Relaxed structures from a DFT study of the gas-phase oxidative addition IrH(CO)3 + SiH2Cl2 → IrH2(SiHCl2)(CO)3

They can include metastable forms and fragments. Learned potentials proposed many of the starting structures.

A free molecule (3 C, 2 Cl, 3 H, 1 Ir, 3 O and 1 Si atoms, singlet), relaxed in ωB97X-D3(BJ):
13
pbc="F F F"
Ir -0.352 -0.158 -0.459
C -0.563 1.805 -0.497
O -0.705 2.927 -0.458
C 1.425 -0.289 -1.307
O 2.46 -0.406 -1.75
C -1.525 -0.681 -1.979
O -2.238 -1.047 -2.779
Cl 2.565 -0.61 1.779
Si 0.545 -0.152 1.731
H -0.074 -1.106 2.67
Cl 0.38 1.687 2.668
H -1.672 -0.235 0.481
H -0.246 -1.735 -0.101

The products' complex (3 C, 2 Cl, 3 H, 1 Ir, 3 O and 1 Si atoms, singlet), relaxed in ωB97X-D3(BJ):
13
pbc="F F F"
Ir 0.348 0.093 -0.473
C -1.354 0.614 -1.319
O -2.352 0.959 -1.731
C 1.641 0.44 -1.943
O 2.431 0.697 -2.713
C 0.186 -1.87 -0.592
O 0.118 -3.001 -0.596
H 0.557 1.641 -0.039
Cl -1.162 -1.666 2.42
Si -0.659 0.199 1.672
H 1.629 -0.138 0.487
H -1.924 0.967 1.723
Cl 0.541 1.064 3.103
